Relaxed structures: amorphous SiO2/HfO2 with an oxide layer of 75% Al and 25% Bi

Each slab has the added oxide between SiO2 below and HfO2 above. Learned potentials melted, quenched and relaxed it. DFT then relaxed only its middle, for up to 12 steps.

A slab (Al6Bi2Hf24O108Si24), relaxed in r2SCAN:
164
Lattice="10.5 0 0 0 10.5 0 0 0 29" pbc="T T F"
O 8.038 7.598 5.49
O 9.515 9.741 5.513
O 1.297 8.131 5.576
O 1.598 0.231 5.74
O 1.614 5.299 5.693
O 8.597 4.931 5.876
O 2.584 2.646 5.99
O 6.602 9.758 5.969
Si 8.099 9.102 6.12
Si 0.568 9.525 6.073
Si 1.216 6.733 6.416
O 4.185 0.449 6.451
O 0.085 3.268 6.488
Si 1.607 3.85 6.498
Si 8.619 6.443 6.454
Si 2.69 1.112 6.573
O 10.165 6.702 6.856
Si 9.147 3.828 6.951
O 7.977 2.748 7.117
Si 5.559 10.349 7.109
O 8.351 9.051 7.732
O 0.426 9.484 7.699
O 7.773 6.522 7.827
O 2.138 6.81 7.751
O 6.371 1.012 7.856
O 2.039 4.202 8.016
O 2.243 1.185 8.142
O 9.152 0.88 8.317
Si 7.746 1.691 8.313
O 5.19 9.317 8.341
O 9.245 4.48 8.46
Si 9.56 9.828 8.487
Si 2.451 5.575 8.764
Si 8.066 5.465 9.007
O 4.051 5.562 9.009
O 6.657 4.666 9.086
Si 2.318 1.086 9.733
O 7.62 2.168 9.834
Si 4.883 9.759 9.897
O 3.73 0.354 10.002
Si 5.343 5.227 9.992
O 9.481 9.169 9.958
O 1.566 5.735 10.096
O 0.872 0.471 10.185
O 8.518 6.074 10.435
O 6.273 10.4 10.422
O 2.31 2.477 10.566
O 6.042 6.406 10.937
Si 7.146 1.119 10.97
O 4.437 8.624 10.974
O 4.686 4.304 11.167
Bi 0.34 2.187 11.347
Si 8.961 9.37 11.456
Si 7.519 6.731 11.553
O 8.447 0.418 11.65
Si 1.643 5.86 11.702
O 7.743 8.325 11.716
O 6.36 2.091 11.926
O 2.784 6.938 12.057
O 2.165 9.481 12.079
Si 3.382 8.433 12.198
O 2.187 4.425 12.299
O 0.228 6.139 12.361
Si 3.772 4.112 12.487
O 10.075 9.154 12.591
O 7.951 6.133 13.033
O 0.771 1.004 13.065
O 4.056 2.619 13.068
Si 0.949 9.899 13.069
O 9.419 3.564 13.155
Al 9.521 5.312 13.24
Si 5.59 2.119 13.306
O 4.165 5.139 13.721
O 3.949 8.614 13.724
O 5.696 0.697 14.028
O 6.346 3.292 14.149
O 1.268 9.229 14.543
Al 9.792 3.281 14.795
O 10.117 5.116 15.023
Si 3.629 5.21 15.246
O 3.146 0.755 15.403
Hf 2.959 8.748 15.437
Al 4.859 0.52 15.505
O 0.437 2.237 15.544
Bi 7.328 7.418 15.502
O 2.822 3.863 15.676
O 3.026 6.68 15.662
Al 2.195 2.179 15.783
Hf 6.72 3.675 15.96
O 5.077 5.188 16.144
O 8.628 2.962 16.166
O 7.773 5.497 16.15
O 4.86 9.403 16.315
O 5.46 1.96 16.431
O 9.164 7.77 16.552
Hf 9.911 5.663 16.94
Al 10.198 2.224 17.27
O 1.888 9.584 17.28
O 1.759 1.914 17.549
O 6.462 7.508 17.567
O 9.817 0.413 17.677
O 0.293 3.995 17.695
O 0.805 7.01 17.68
Hf 0.007 8.987 17.652
O 6.72 0.1 17.992
O 6.212 3.812 18.039
Hf 5.068 5.84 18.078
Al 5.303 9.077 18.11
Hf 5.267 1.706 18.393
O 4.067 7.641 18.464
O 3.309 5.209 18.635
O 8.714 5.63 18.714
O 4.211 10.449 18.689
O 8.938 2.396 18.77
Hf 2.279 0.437 18.946
Hf 1.931 3.629 19.045
Hf 8.213 0.45 19.158
O 3.595 2.38 19.172
Hf 2.208 7.064 19.168
O 8.993 8.956 19.151
Hf 7.764 3.899 19.309
Hf 7.7 7.417 19.286
O 1.243 9.004 19.59
O 6.331 5.691 19.712
O 6.276 8.799 19.725
O 1.031 1.945 19.811
O 6.667 2.007 19.794
O 1.132 5.466 19.799
O 2.347 0.266 21.348
O 2.347 7.265 21.347
O 7.598 0.265 21.352
O 2.345 3.765 21.35
O 7.597 3.765 21.354
O 7.599 7.264 21.352
O 5.069 0.265 21.544
O 10.319 0.265 21.541
O 5.067 3.763 21.544
O 10.317 3.766 21.545
O 5.071 7.264 21.543
O 10.318 7.266 21.544
Hf 0.933 2.017 21.831
Hf 6.185 2.015 21.837
Hf 0.933 5.517 21.831
Hf 6.184 5.513 21.835
Hf 0.934 9.015 21.829
Hf 6.185 9.015 21.834
Hf 3.597 0.263 22.934
Hf 8.85 0.264 22.935
Hf 3.596 3.763 22.935
Hf 8.847 3.764 22.938
Hf 3.598 7.264 22.931
Hf 8.848 7.265 22.937
O 2.302 2.017 23.306
O 7.554 2.017 23.311
O 2.301 5.519 23.305
O 7.552 5.516 23.31
O 2.303 9.018 23.304
O 7.553 9.018 23.309
O 4.744 2.014 23.361
O 9.995 2.013 23.358
O 4.742 5.513 23.357
O 9.995 5.515 23.359
O 4.744 9.013 23.357
O 9.996 9.015 23.357

A slab (Al6Bi2Hf24O108Si24), relaxed in r2SCAN:
164
Lattice="10.5 0 0 0 10.5 0 0 0 29" pbc="T T F"
O 3.55 8.438 5.422
O 6.117 7.909 5.484
O 0.806 8.001 5.617
O 8.722 7.001 5.655
O 2.307 5.9 5.864
Si 2.321 7.546 6.044
O 5.354 0.035 6.082
O 6.654 5.325 6.125
Si 4.986 8.916 6.109
Si 7.18 6.887 6.215
O 6.625 2.439 6.486
Si 10.06 7.42 6.521
Si 6.469 0.862 7.006
O 7.717 10.283 6.95
O 0.992 3.598 7.057
Si 6.401 3.985 7.067
Si 1.484 5.181 7.112
O 0.138 6.085 7.282
O 4.889 4.062 7.637
O 9.618 8.591 7.573
O 7.299 7.582 7.7
O 2.421 7.739 7.659
O 4.834 8.659 7.715
Si 8.091 9.01 7.938
O 7.447 4.266 8.266
O 2.571 5.163 8.338
Si 1.266 2.675 8.392
O 0.709 1.144 8.505
Si 3.432 8.661 8.509
O 2.777 10.134 8.502
O 6.251 1.048 8.631
O 2.889 2.609 8.583
Si 3.678 4.028 8.703
O 7.912 9.589 9.415
Si 1.557 0.124 9.463
O 0.732 3.664 9.571
O 8.705 5.918 9.744
Si 7.859 4.521 9.771
Si 6.664 0.018 9.922
O 3.498 8.001 9.954
O 0.654 9.44 10.041
O 4.192 4.373 10.221
O 8.828 3.304 10.321
O 5.597 9.371 10.408
O 0.793 6.965 10.485
O 1.944 0.938 10.849
Si 10.301 3.744 10.845
Si 9.773 6.473 10.817
O 6.699 4.526 10.854
Si 4.702 8.155 11.017
O 7.049 0.959 11.139
O 5.304 6.651 11.209
Si 5.229 5.026 11.309
Si 0.458 8.408 11.271
O 9.377 7.88 11.534
O 10.069 5.113 11.69
O 9.984 0.443 12.038
Si 0.884 1.235 12.04
O 0.404 2.805 11.973
O 4.025 8.595 12.385
Bi 8.338 1.747 12.567
O 1.178 8.67 12.673
O 5.015 4.461 12.812
O 5.517 10.43 13.39
O 1.482 1.269 13.53
Si 4.407 9.314 13.774
O 6.293 2.406 13.93
Bi 1.231 5.02 14.004
Si 5.121 3.593 14.219
O 7.792 0.294 14.389
O 3.764 2.73 14.409
Al 0.839 8.501 14.393
O 3.198 10.136 14.393
Si 6.249 0.846 14.492
O 0.01 6.859 14.491
O 3.067 5.689 14.576
Al 2.885 1.285 14.722
O 9.633 2.311 14.839
O 4.852 8.166 14.803
Al 0.287 1.042 14.894
O 10.251 9.853 14.878
O 5.592 4.447 15.515
O 8.76 5.133 15.547
O 8.364 7.916 15.48
Al 8.585 9.634 15.56
Si 9.324 6.637 15.698
Hf 3.636 7.034 15.838
O 1.916 8.122 15.76
O 5.634 0.778 15.93
O 0.737 4.39 15.894
O 1.644 1.226 15.964
Al 9.511 3.55 16.093
O 10.092 6.801 17.16
O 8.18 10.26 17.18
O 8.1 3.255 17.259
Hf 6.42 4.523 17.404
O 4.932 6.756 17.371
O 0.02 2.737 17.552
O 2.378 6.241 17.551
O 0.17 9.861 17.604
O 2.667 2.828 17.735
Hf 6.43 0.812 17.815
O 5.612 2.69 17.762
O 7.37 6.373 17.826
O 2.675 9.783 17.78
Hf 1.39 4.399 17.871
Hf 1.244 8.173 17.883
O 5.693 9.419 17.893
Hf 1.381 1.028 18.025
Al 6.294 7.78 18.335
O 5.051 4.676 18.988
Hf 9.092 2.882 19.107
O 10.294 4.742 19.05
Hf 8.989 6.383 19.082
Hf 9.2 9.882 19.062
Hf 4.08 2.776 19.157
Hf 3.815 6.274 19.153
Hf 4.057 9.638 19.209
O 5.032 0.919 19.325
O 10.267 8.053 19.329
O 7.776 1.13 19.43
O 10.307 1.092 19.403
O 2.486 7.986 19.547
O 7.731 8.208 19.474
O 2.573 1.114 19.64
O 7.814 4.51 19.585
O 2.547 4.577 19.608
O 5.053 7.827 19.647
O 3.667 2.824 21.241
O 8.916 2.821 21.239
O 3.668 6.313 21.239
O 8.916 6.318 21.238
O 3.67 9.814 21.235
O 8.922 9.816 21.238
O 1.137 2.817 21.43
O 6.388 2.818 21.433
O 1.138 6.316 21.43
O 6.389 6.316 21.435
O 1.143 9.817 21.437
O 6.393 9.815 21.427
Hf 2.254 1.068 21.72
Hf 7.506 1.068 21.715
Hf 2.257 4.567 21.721
Hf 7.506 4.567 21.721
Hf 2.257 8.065 21.717
Hf 7.509 8.066 21.721
Hf 4.919 2.817 22.826
Hf 10.168 2.817 22.824
Hf 4.92 6.315 22.827
Hf 10.171 6.316 22.824
Hf 4.922 9.814 22.819
Hf 10.169 9.815 22.826
O 0.813 1.068 23.248
O 3.623 1.069 23.19
O 6.064 1.064 23.24
O 8.87 1.07 23.192
O 0.817 4.564 23.247
O 3.624 4.574 23.2
O 8.874 4.574 23.197
O 0.819 8.064 23.247
O 3.626 8.067 23.189
O 6.069 8.068 23.247
O 8.877 8.068 23.196
O 6.068 4.563 23.251

A slab (Al6Bi2Hf24O108Si24), relaxed in r2SCAN:
164
Lattice="10.5 0 0 0 10.5 0 0 0 29" pbc="T T F"
O 10.174 3.996 5.348
O 0.719 6.55 5.416
O 10.313 9.225 5.509
O 9.475 1.37 5.74
O 7.575 3.194 5.65
O 2.319 4.42 5.727
O 6.128 1.006 5.826
O 4.923 3.544 6.001
Si 0.816 5 5.981
Si 9.132 2.937 6.057
Si 0.765 8.012 6.12
O 2.261 8.677 6.18
Si 6.217 2.586 6.327
O 4.152 6.164 6.269
Si 10.264 0.127 6.393
O 5.412 8.695 6.403
Si 3.755 4.588 6.5
O 3.888 0.28 6.58
O 1.303 0.606 6.609
Si 5.433 10.312 6.721
Si 2.505 10.096 6.982
Si 4.936 7.294 7.146
O 0.504 5.069 7.579
O 6.242 6.45 7.593
O 9.269 3.171 7.661
O 0.287 7.834 7.664
O 9.679 10.195 7.856
O 6.409 2.52 7.953
O 8.171 8.088 8.014
O 3.454 4.271 8.063
O 6.099 10.469 8.203
Si 9.75 4.507 8.446
O 4.032 7.667 8.45
Si 9.619 8.668 8.414
O 8.523 5.543 8.572
Si 7.463 6.754 8.585
O 2.544 9.824 8.574
Si 6.594 1.3 9.014
Si 3.4 8.776 9.486
O 8.079 1.172 9.614
O 2.429 2.542 9.613
Si 3.337 3.954 9.606
O 10.29 3.844 9.814
O 9.821 8.286 10.007
O 6.86 7.001 10.052
O 5.615 1.658 10.279
O 4.725 4.322 10.337
O 4.654 9.355 10.344
Si 1.19 3.314 10.389
O 2.148 4.674 10.53
O 2.298 8.338 10.587
Si 8.178 0.632 11.149
O 7.218 9.802 11.16
O 9.72 0.432 11.48
Si 9.957 7.573 11.498
Si 5.66 9.487 11.601
O 0.106 6.1 11.671
Si 6.974 6.941 11.663
O 0.849 2.551 11.759
Si 5.815 1.732 11.912
Si 5.117 4.638 11.899
O 1.759 0.124 12.089
O 7.44 1.708 12.141
O 6.554 5.41 12.056
O 8.442 7.413 12.096
Si 1.942 8.999 12.061
Si 0.451 1.053 12.349
O 5.813 7.972 12.281
O 0.431 8.49 12.424
O 5.214 0.31 12.46
O 5.218 3.114 12.53
O 4.023 5.613 12.554
O 3.146 8.522 12.992
Bi 1.386 5.135 13.069
Al 3.894 7.085 13.573
O 10.442 1.337 13.823
O 10.402 4.233 14.491
O 2.425 6.351 14.524
O 7.913 6.288 14.801
Al 0.403 2.574 14.947
O 4.841 6.821 15.03
Bi 8.323 4.374 15.275
O 6.27 9.008 15.333
O 2.011 2.07 15.383
O 5.199 1.161 15.523
O 4.031 4.223 15.799
Al 3.588 5.861 15.832
Hf 6.684 7.266 16.004
Hf 3.877 2.374 16.204
O 2.076 9.708 16.189
Al 5.778 10.266 16.357
O 10.095 2.379 16.498
Hf 1.072 0.71 17.044
O 8.713 4.99 17.277
O 3.264 6.513 17.433
O 9.89 10.171 17.357
O 5.948 5.95 17.468
O 7.06 10.396 17.554
O 7.596 7.833 17.72
Hf 2.651 8.619 17.663
O 4.513 9.782 17.721
O 2.723 1.775 17.758
Al 8.573 0.614 17.97
O 5.102 2.282 18.099
O 0.864 7.592 18.058
Hf 9.739 3.536 18.329
O 8.072 2.263 18.362
O 1.615 9.956 18.724
Al 4.516 0.716 18.8
O 0.38 1.893 18.924
O 0.94 4.443 18.881
Hf 4.633 5.966 19.037
Hf 7.58 6.083 19.026
Hf 10.385 9.018 19.314
Hf 6.978 9.171 19.357
Hf 6.508 2.612 19.529
Hf 2.143 2.669 19.472
Hf 1.542 6.309 19.531
O 6.098 4.575 19.555
O 8.745 10.432 19.626
O 3.264 7.424 19.735
O 5.956 7.387 19.662
O 5.982 0.568 19.818
O 3.335 4.412 19.8
O 8.715 4.407 19.841
O 8.578 7.769 19.881
O 3.324 1.039 19.995
O 0.546 7.639 20.511
O 2.095 2.469 21.529
O 7.346 2.471 21.534
O 2.087 5.955 21.532
O 7.336 5.955 21.534
O 2.094 9.459 21.531
O 7.346 9.459 21.532
O 4.62 2.464 21.727
O 9.869 2.461 21.724
O 4.612 5.963 21.733
O 9.863 5.957 21.728
O 4.616 9.46 21.727
O 9.87 9.456 21.72
Hf 3.505 0.713 22.015
Hf 8.756 0.708 22.014
Hf 3.499 4.212 22.019
Hf 8.746 4.208 22.02
Hf 3.499 7.71 22.019
Hf 8.751 7.706 22.016
Hf 0.837 2.46 23.112
Hf 6.088 2.463 23.116
Hf 0.832 5.955 23.116
Hf 6.083 5.961 23.119
Hf 0.836 9.456 23.112
Hf 6.086 9.46 23.114
O 2.127 0.712 23.48
O 4.939 0.712 23.542
O 7.379 0.713 23.481
O 10.188 0.706 23.539
O 2.123 4.209 23.49
O 4.932 4.212 23.548
O 7.373 4.212 23.495
O 10.182 4.207 23.546
O 2.124 7.708 23.487
O 4.934 7.715 23.549
O 7.376 7.708 23.485
O 10.184 7.709 23.544

A slab (Al6Bi2Hf24O108Si24), relaxed in r2SCAN:
164
Lattice="10.5 0 0 0 10.5 0 0 0 29" pbc="T T F"
O 3.506 0.895 5.295
O 6.03 0.002 5.422
O 0.724 1.404 5.446
O 8.492 1.073 5.523
O 3.828 8.836 5.734
Si 4.524 10.298 5.958
Si 2.151 1.126 6.178
Si 9.848 1.529 6.303
O 1.508 7.546 6.296
Si 7.138 0.727 6.368
O 4.62 3.964 6.407
O 7.426 4.479 6.351
O 1.972 4.996 6.504
O 9.909 5.659 6.586
O 9.697 3.078 6.709
Si 2.565 8.672 6.778
O 6.497 2.115 6.939
O 1.912 10.171 6.9
Si 6.124 3.7 7.01
Si 0.924 6.165 6.97
O 2.488 2.455 7.074
Si 3.104 3.962 7.075
Si 8.919 4.444 7.057
O 4.598 0.019 7.596
O 9.974 0.565 7.616
O 7.571 10.186 7.552
O 3.237 8.404 8.253
Si 8.942 10.105 8.434
O 3.309 4.565 8.54
O 0.801 6.593 8.539
O 6.092 4.233 8.554
O 8.658 4.427 8.676
O 9.435 8.549 8.668
Si 4.135 9.627 8.881
Si 4.723 4.703 9.375
Si 10.322 7.48 9.519
O 3.326 0.256 9.694
O 4.824 6.276 9.67
O 7.997 2.421 9.914
O 5.151 8.815 9.857
O 8.721 0.029 9.986
Si 8.763 3.786 10.13
O 9.262 6.564 10.319
O 10.283 3.52 10.709
Si 4.615 7.492 10.677
O 6.242 0.819 10.753
Si 7.849 1.113 10.801
O 4.547 3.903 10.756
O 0.641 8.099 10.761
O 3.112 7.778 11.194
Si 3.069 0.474 11.263
O 7.999 4.657 11.282
O 1.716 10.206 11.637
O 3.024 1.992 11.692
Si 8.894 5.924 11.75
O 2.092 4.371 11.795
Si 1.801 8.564 11.765
Si 3.498 3.529 11.933
O 5.505 7.122 11.993
Si 0.544 3.968 12.087
O 6.884 9.282 12.07
O 4.217 10.118 12.051
Si 5.777 10.482 12.051
O 8.266 1.325 12.366
O 10.21 5.337 12.548
O 8.095 6.959 12.695
Si 6.741 7.837 12.756
O 0.51 2.903 13.313
O 5.896 0.861 13.382
O 4.162 3.712 13.355
O 1.722 8.414 13.371
Si 7.36 1.532 13.75
O 7.027 3.059 14.042
O 6.298 8.147 14.275
Al 5.461 3.675 14.528
Al 1.044 1.809 14.591
Al 1.634 9.653 14.595
O 2.553 0.757 14.744
O 0.152 0.25 14.773
O 7.837 0.561 14.96
O 5.631 5.29 15.148
Bi 4.531 6.926 15.178
Bi 10.4 4.726 15.551
Hf 6.717 9.583 15.812
Al 3.863 1.194 15.912
O 4.804 2.703 15.873
O 1.17 2.991 15.903
O 4.934 10.346 15.923
O 1.15 8.761 16.056
O 8.775 3.793 16.225
Al 10.131 9.787 16.183
O 8.646 8.944 16.505
O 5.748 7.748 16.625
O 3.162 1.721 17.527
O 0.447 5.001 17.608
O 6.795 1.919 17.748
O 3.215 7.172 17.707
O 3.313 4.347 17.84
O 0.092 10.25 17.8
O 6.582 4.464 17.878
O 6.697 9.69 17.919
Hf 5.02 3.141 17.957
Hf 1.594 3.15 18.029
O 3.26 9.64 18.016
O 10.195 2.417 18.131
Hf 8.303 3.209 18.061
Hf 1.52 8.487 18.195
Hf 4.903 8.436 18.298
Al 8.495 8.591 18.308
O 10.053 7.627 18.424
O 7.449 7.307 18.799
Hf 3.254 5.761 19.311
Hf 3.238 0.58 19.408
Hf 6.753 0.616 19.378
Hf 6.64 5.715 19.435
Hf 10.444 5.876 19.371
Hf 10.242 0.82 19.455
O 4.95 1.74 19.451
O 1.62 1.793 19.594
O 8.599 4.698 19.646
O 4.944 6.92 19.589
O 1.627 6.992 19.642
O 8.404 1.799 19.706
O 8.598 9.745 19.726
O 1.509 4.447 19.812
O 4.94 4.4 19.845
O 1.495 9.729 19.875
O 5.042 9.747 19.909
O 3.272 0.37 21.514
O 6.775 0.371 21.516
O 10.277 0.372 21.51
O 3.263 5.622 21.506
O 6.768 5.62 21.502
O 10.278 5.621 21.506
O 3.275 3.094 21.707
O 6.779 3.095 21.704
O 10.277 3.095 21.709
O 3.271 8.345 21.707
O 6.772 8.345 21.698
O 10.271 8.346 21.701
Hf 1.526 4.212 21.994
Hf 5.025 4.211 21.988
Hf 8.528 4.209 21.991
Hf 1.521 9.463 21.995
Hf 5.022 9.462 21.998
Hf 8.523 9.463 21.994
Hf 3.276 1.625 23.098
Hf 6.778 1.628 23.098
Hf 10.277 1.623 23.098
Hf 3.268 6.873 23.092
Hf 6.77 6.875 23.087
Hf 10.271 6.876 23.091
O 1.524 0.331 23.47
O 5.025 0.332 23.471
O 8.53 0.332 23.468
O 1.528 2.774 23.525
O 5.029 2.774 23.517
O 8.526 2.775 23.524
O 1.522 5.582 23.468
O 5.018 5.582 23.457
O 8.522 5.584 23.458
O 1.518 8.025 23.521
O 5.023 8.022 23.519
O 8.518 8.024 23.518

A slab (Al6Bi2Hf24O108Si24), relaxed in r2SCAN:
164
Lattice="10.5 0 0 0 10.5 0 0 0 29" pbc="T T F"
O 3.889 1.062 5.446
O 4.682 3.587 5.361
O 5.248 6.187 5.439
O 7.399 4.626 5.473
O 4.439 8.883 5.535
O 2.062 2.992 5.798
O 0.279 1.008 5.878
Si 5.783 4.693 5.857
O 9.86 3.636 6.049
Si 3.622 2.554 6.084
O 8.658 9.953 6.134
O 9.553 6.292 6.207
Si 5.192 7.603 6.234
Si 4.602 10.347 6.243
O 6.201 0.14 6.41
Si 0.587 2.57 6.37
Si 8.778 4.847 6.374
O 6.732 8.081 6.511
O 0.325 8.695 6.645
Si 10.162 10.208 6.675
Si 7.301 9.563 6.913
Si 10.303 7.266 7.299
O 5.727 4.439 7.449
O 4.367 7.405 7.604
O 3.867 2.398 7.704
O 4.069 10.345 7.788
O 8.222 4.952 7.92
O 1.017 6.368 7.915
O 0.714 2.523 7.986
O 10.142 0.188 8.229
O 9.318 7.638 8.543
O 7.586 9.566 8.516
Si 6.739 4.906 8.607
Si 4.22 1.172 8.73
Si 10.347 1.604 8.997
Si 4.479 6.776 9.077
O 3.241 5.693 9.193
O 5.997 6.208 9.212
O 8.9 2.279 9.301
Si 1.68 6.146 9.373
O 5.672 1.24 9.457
Si 8.559 8.695 9.495
O 6.81 3.849 9.805
O 3.156 1.088 9.931
O 1.715 7.621 10.092
O 0.848 5.049 10.249
O 0.616 1.522 10.384
Si 8.051 3.052 10.442
O 4.277 7.726 10.378
O 9.48 9.652 10.46
O 7.755 7.815 10.588
Si 6.09 0.944 11.012
O 8.958 4.187 11.18
Si 2.885 8.037 11.171
O 6.417 9.894 11.232
O 7.333 1.931 11.404
Si 3.309 0.66 11.494
Si 10.484 4.635 11.572
O 3.019 9.577 11.597
Si 7.095 8.568 11.878
O 4.781 1.173 11.958
Si 0.724 1.742 11.978
Si 9.736 9.67 12.068
O 0.517 3.299 12.324
O 2.222 1.376 12.427
O 2.467 7.143 12.481
O 0.345 8.586 12.463
O 10.162 0.657 12.587
O 0.032 5.913 12.572
O 6.25 7.587 12.759
O 8.34 9.217 12.783
Si 0.931 7.195 13.084
Bi 6.634 5.786 13.93
O 4.806 6.343 14.733
O 0.85 7.297 14.675
O 5.312 3.765 14.942
O 2.341 4.055 14.864
O 8.116 3.495 15.01
Al 3.88 4.832 15.128
Al 6.624 2.727 15.376
O 6.264 8.63 15.415
Bi 7.928 9.754 15.487
O 3.293 8.788 15.672
Al 4.767 7.858 15.81
O 7.454 5.998 15.9
O 6.76 1.098 15.971
Al 8.668 4.688 16.144
Al 1.498 4.867 16.14
O 2.938 6.011 16.234
Hf 1.471 8.503 16.194
O 0.013 9.926 16.287
O 10.302 5.191 16.558
O 5.039 7.274 17.555
O 8.018 4.258 17.723
O 8.096 9.624 17.678
O 1.607 1.758 17.817
O 1.923 4.447 17.832
O 1.247 7.162 17.802
O 8.674 1.655 17.907
O 5.023 2.004 17.857
O 5.043 4.761 17.887
O 1.913 9.716 17.912
O 5.033 9.999 17.911
Hf 10.426 0.627 17.974
Hf 6.792 5.981 18.079
O 8.683 6.868 18.083
Hf 6.743 0.785 18.163
Hf 3.391 5.935 18.205
Hf 3.383 0.765 18.293
Al 10.285 6.151 18.403
Hf 8.613 3.228 19.375
Hf 1.564 3.256 19.395
Hf 5.09 3.387 19.406
Hf 8.52 8.49 19.378
Hf 5.061 8.652 19.368
O 3.313 7.487 19.526
O 6.72 7.466 19.519
Hf 1.527 8.514 19.486
O 6.826 2.223 19.625
O 10.37 2.191 19.63
O 10.281 4.761 19.588
O 10.281 9.954 19.631
O 3.322 2.209 19.707
O 6.784 4.798 19.838
O 10.323 7.442 19.789
O 3.341 4.746 19.891
O 3.364 10.029 19.912
O 6.808 10.004 19.851
O 1.56 3.631 21.504
O 5.059 3.63 21.503
O 8.554 3.632 21.506
O 1.57 8.881 21.5
O 5.071 8.88 21.504
O 8.565 8.882 21.5
O 1.562 0.91 21.694
O 5.064 0.908 21.701
O 8.563 0.912 21.697
O 1.564 6.159 21.698
O 5.066 6.16 21.7
O 8.565 6.16 21.699
Hf 3.314 5.046 21.984
Hf 6.813 5.045 21.988
Hf 10.313 5.046 21.986
Hf 3.313 10.296 21.983
Hf 6.814 10.296 21.987
Hf 10.313 10.297 21.979
Hf 1.56 2.381 23.087
Hf 5.06 2.384 23.089
Hf 8.56 2.382 23.09
Hf 1.567 7.634 23.085
Hf 5.068 7.633 23.09
Hf 8.567 7.633 23.087
O 3.308 1.238 23.509
O 6.812 1.235 23.515
O 10.312 1.235 23.511
O 3.309 3.681 23.461
O 6.803 3.678 23.464
O 10.306 3.678 23.46
O 3.315 6.489 23.509
O 6.817 6.486 23.515
O 10.317 6.487 23.514
O 3.318 8.932 23.461
O 6.819 8.929 23.463
O 10.316 8.929 23.453

A slab (Al6Bi2Hf24O108Si24), relaxed in r2SCAN:
164
Lattice="10.5 0 0 0 10.5 0 0 0 29" pbc="T T F"
O 6.951 3.549 5.321
O 6.337 0.711 5.391
O 8.089 6.135 5.646
O 4.456 2.57 5.691
O 9.718 8.455 5.703
Si 6.037 2.273 5.832
O 7.079 8.586 5.873
O 1.895 8.942 5.855
O 0.237 0.528 5.998
Si 8.378 7.651 6.239
O 2.039 2.406 6.328
Si 7.242 4.876 6.293
Si 0.393 9.435 6.297
Si 6.135 9.835 6.312
O 3.613 6.975 6.382
O 4.548 9.423 6.362
O 5.799 5.492 6.687
Si 3.227 8.515 6.71
O 9.952 2.892 6.819
Si 0.662 1.818 6.904
Si 3.451 2.865 6.947
O 3.433 4.455 7.229
Si 4.321 5.8 7.253
O 6.229 2.314 7.43
O 8.01 4.345 7.638
O 8.595 7.397 7.826
O 6.647 10.227 7.809
O 0.296 9.447 7.91
Si 8.977 3.139 8.101
O 2.76 8.645 8.284
Si 6.831 1.205 8.431
O 3.767 2.085 8.364
O 0.946 1.65 8.515
O 8.358 1.677 8.533
O 4.397 6.359 8.749
Si 1.286 8.733 8.971
O 0.512 7.299 9.148
Si 9.342 7.198 9.264
O 9.854 3.396 9.466
O 5.915 1.492 9.785
Si 4.427 2.252 9.813
Si 0.698 2.549 9.816
O 9.126 5.75 9.967
O 1.901 3.596 10.069
O 4.666 3.878 10.136
Si 4.395 5.549 10.169
O 8.642 8.215 10.338
O 1.598 9.658 10.279
O 3.459 1.303 10.743
O 2.929 5.807 10.818
O 5.47 6.379 11.024
O 0.781 1.517 11.056
Si 2.056 0.474 11.158
Si 2.057 4.568 11.373
Si 9.514 5.316 11.488
O 0.542 4.912 11.774
Si 8.477 8.006 11.965
O 8.513 4.188 12.058
O 9.295 6.646 12.398
O 6.975 7.758 12.525
O 2.896 3.935 12.598
Si 5.543 6.926 12.569
O 2.255 0.056 12.681
O 9.27 9.201 12.677
O 4.496 8.018 13.108
O 6.455 3.037 13.232
Bi 6.198 0.904 13.263
O 5.314 5.525 13.383
Si 8.012 3.582 13.478
O 1.603 7.939 13.572
Al 0.094 8.709 13.701
O 4.302 1.716 13.772
O 8.885 2.283 13.877
Hf 4.383 3.853 13.861
Al 2.811 0.758 14.162
Al 3.157 8.25 14.193
O 7.97 4.793 14.608
O 9.769 7.633 14.944
O 0.35 9.998 14.949
O 1.746 1.852 14.989
O 0.244 5.07 15.107
O 3.367 9.832 15.145
Al 9.26 5.956 15.178
O 6.624 0.831 15.255
Bi 10.251 1.533 15.438
O 3.26 4.119 15.49
O 3.197 7.009 15.552
O 5.726 6.364 15.905
O 6.125 3.401 16.052
Hf 1.722 5.622 16.174
Al 6.878 5.095 16.271
Si 6.079 1.816 16.404
Hf 10.332 8.725 16.53
O 8.842 10.023 16.538
O 4.47 1.511 16.692
O 8.385 6.117 16.681
Si 4.404 6.755 16.688
Hf 3.244 3.179 17.343
Hf 3.435 10.173 17.263
O 0.846 6.948 17.436
O 4.432 8.22 17.476
O 1.622 9.345 17.521
O 1.466 4.206 17.629
O 3.842 5.481 17.589
O 6.817 1.31 17.79
O 2.253 1.441 17.908
O 6.664 5.148 18.062
O 7.219 8.256 18.245
Hf 8.231 10.141 18.389
Al 7.922 6.448 18.463
O 9.748 8.733 18.649
O 9.647 1.052 18.81
O 4.404 3.161 18.997
O 4.519 10.276 18.986
O 9.388 5.692 19.157
Hf 1.038 8.338 19.295
Hf 0.627 5.028 19.413
Hf 5.574 8.361 19.444
Hf 0.912 1.354 19.47
Hf 5.703 1.574 19.568
Hf 5.393 5.043 19.551
O 4.464 6.784 19.775
O 1.425 3.2 20.02
O 1.687 6.591 19.998
O 6.945 6.615 20.043
O 1.705 10.098 20.027
O 6.906 10.294 19.998
O 6.747 3.163 20.063
O 0.465 1.415 21.635
O 5.713 1.415 21.642
O 0.465 4.915 21.636
O 5.714 4.915 21.642
O 0.466 8.414 21.637
O 5.715 8.414 21.641
O 2.992 1.41 21.837
O 8.24 1.41 21.837
O 2.992 4.91 21.835
O 8.241 4.911 21.836
O 2.993 8.41 21.833
O 8.243 8.409 21.837
Hf 1.88 3.16 22.12
Hf 7.128 3.16 22.126
Hf 1.879 6.66 22.119
Hf 7.129 6.66 22.126
Hf 1.88 10.16 22.121
Hf 7.129 10.159 22.126
Hf 4.465 1.409 23.226
Hf 9.717 1.409 23.221
Hf 4.464 4.909 23.226
Hf 9.716 4.91 23.222
Hf 4.465 8.408 23.224
Hf 9.717 8.408 23.223
O 0.512 3.161 23.592
O 3.319 3.161 23.648
O 5.761 3.162 23.6
O 8.572 3.16 23.648
O 0.513 6.662 23.594
O 3.319 6.66 23.647
O 5.76 6.663 23.599
O 0.512 10.164 23.593
O 3.32 10.159 23.648
O 5.761 10.162 23.598
O 8.572 10.159 23.649
O 8.571 6.659 23.65
